Crystal record: La6SiC2I6 (C2/m)

This crystal was built from Y2CI2 (R-3m; itself a constructed crystal) by replacing 33.3% of the C by Si in an ordered pattern, then replacing Y by La.

How was it computed?
We optimised the atoms and lattice with plane-wave r2SCAN+D3(BJ) in VASP, keeping the symmetry. We then ran the hybrid HSE06+D3(BJ) (VASP) on the result.

Computing times, on virtual CPUs of a shared AMD EPYC server
Method | k-points | One run
r2SCAN+D3(BJ) (VASP) | 6×6×3 | 8.5 min on 16 CPUs
TASK (VASP) | 6×6×3 | 10 min on 8 CPUs
HSE06+D3(BJ) (VASP) | 3×3×2 | 22 min on 16 CPUs
HSE12 (VASP) | 3×3×2 | 12 min on 16 CPUs
One run is the wall time to compute the 15-atom cell from scratch, at fixed geometry with those k-points, plus any analysis of its bands, orbitals and charges, which differs between methods.

Spin-orbit coupling is left out of the properties listed below, though the crystal holds I. The formation energy's elemental references include diamond-cubic C and the I2 molecule.

Where are the atoms?
The crystal is monoclinic (C2/m). Its primitive cell in POSCAR format:
La6SiC2I6
1.0
0.0008 -7.3033 0.0007
-6.3261 3.6524 -0.0015
2.1067 -1.2163 -10.8425
Si C La I
1 2 6 6
Direct
0 0 0
0.3335 0.6668 0
0.6665 0.3332 0
0.3587 0.3122 0.8616
0.6413 0.9536 0.8616
0 0.5957 0.8617
0 0.4043 0.1383
0.3587 0.0464 0.1384
0.6413 0.6878 0.1384
0 0.7918 0.3407
0.3218 0.4356 0.3418
0.6782 0.1138 0.3418
0.3218 0.8862 0.6582
0.6782 0.5644 0.6582
0 0.2082 0.6593

What does the calculation predict?
Band gap (eV): r2SCAN+D3(BJ) gives 0.64, HSE06+D3(BJ) gives 0.88
Formation energy (eV/atom): r2SCAN+D3(BJ) gives −1.353
Volume per atom (Å³): r2SCAN+D3(BJ) gives 33.40

In r2SCAN+D3(BJ) the gap is nearly direct; the valence edge is mainly Si p and La d; the conduction edge is mainly La d. Local-orbital vdW-DF-C09 in the program SIESTA disagrees on the band gap, giving 0.31 eV. Rev-vdW-DF2 in the program VASP disagrees on the band gap, giving 0.38 eV.

What is known of its stability?
At 0 K, the machine-learned potential SevenNet-l3i5+D3(BJ) finds no imaginary vibration in a supercell of 60 atoms.